Relaxed structures: P21/m ZrSe3(001) on P42/nmc ZrO2(001)

2 cells of ZrSe3(001) on 3 of ZrO2(001), with [010] along [100]; the film is strained by −0.4% and −4.4% in the plane and +2.2% along its normal. The learned potential PET-MAD placed the film on the substrate, for up to three pairs of terminations. DFT then relaxed up to 6 Å on each side of the interface, with the rest of the substrate held and the rest of the film rigid, and the same atoms of each slab alone.

The strained slab of P21/m ZrSe3(001) alone (36 Se and 12 Zr atoms), relaxed in r2SCAN+rVV10:
48
Lattice="3.5958 0 0 0 10.7875 0 0 0 40.32" pbc="T T F"
Se 1.715 2.112 7.319
Se 1.728 5.149 7.311
Se 1.715 7.506 7.319
Se 1.73 10.542 7.311
Zr 3.52 0.93 8.993
Zr 3.519 6.324 8.992
Se 3.52 3.628 9.952
Se 3.52 9.021 9.951
Se 1.723 0.93 11.026
Se 1.722 6.324 11.026
Zr 1.722 3.628 11.982
Zr 1.722 9.022 11.982
Se 3.53 2.454 13.657
Se 3.511 4.787 13.682
Se 3.53 7.848 13.657
Se 3.511 10.18 13.682
Se 1.725 0.993 16.971
Se 1.72 3.328 16.997
Se 1.725 6.387 16.971
Se 1.72 8.721 16.997
Zr 3.52 2.153 18.672
Zr 3.52 7.547 18.672
Se 3.521 4.852 19.626
Se 3.521 10.245 19.626
Se 1.722 2.157 20.701
Se 1.722 7.551 20.701
Zr 1.722 4.856 21.655
Zr 1.722 10.25 21.655
Se 3.53 3.683 23.33
Se 3.53 9.076 23.33
Se 3.511 0.621 23.355
Se 3.511 6.015 23.355
Se 1.725 2.221 26.644
Se 1.725 7.615 26.644
Se 1.72 4.556 26.67
Se 1.72 9.95 26.67
Zr 3.52 3.382 28.345
Zr 3.52 8.775 28.345
Se 3.52 0.685 29.304
Se 3.52 6.079 29.304
Se 1.723 3.384 30.366
Se 1.723 8.777 30.366
Zr 1.72 0.688 31.329
Zr 1.72 6.082 31.329
Se 3.509 1.859 33.011
Se 3.528 4.904 33.008
Se 3.509 7.253 33.011
Se 3.528 10.298 33.008
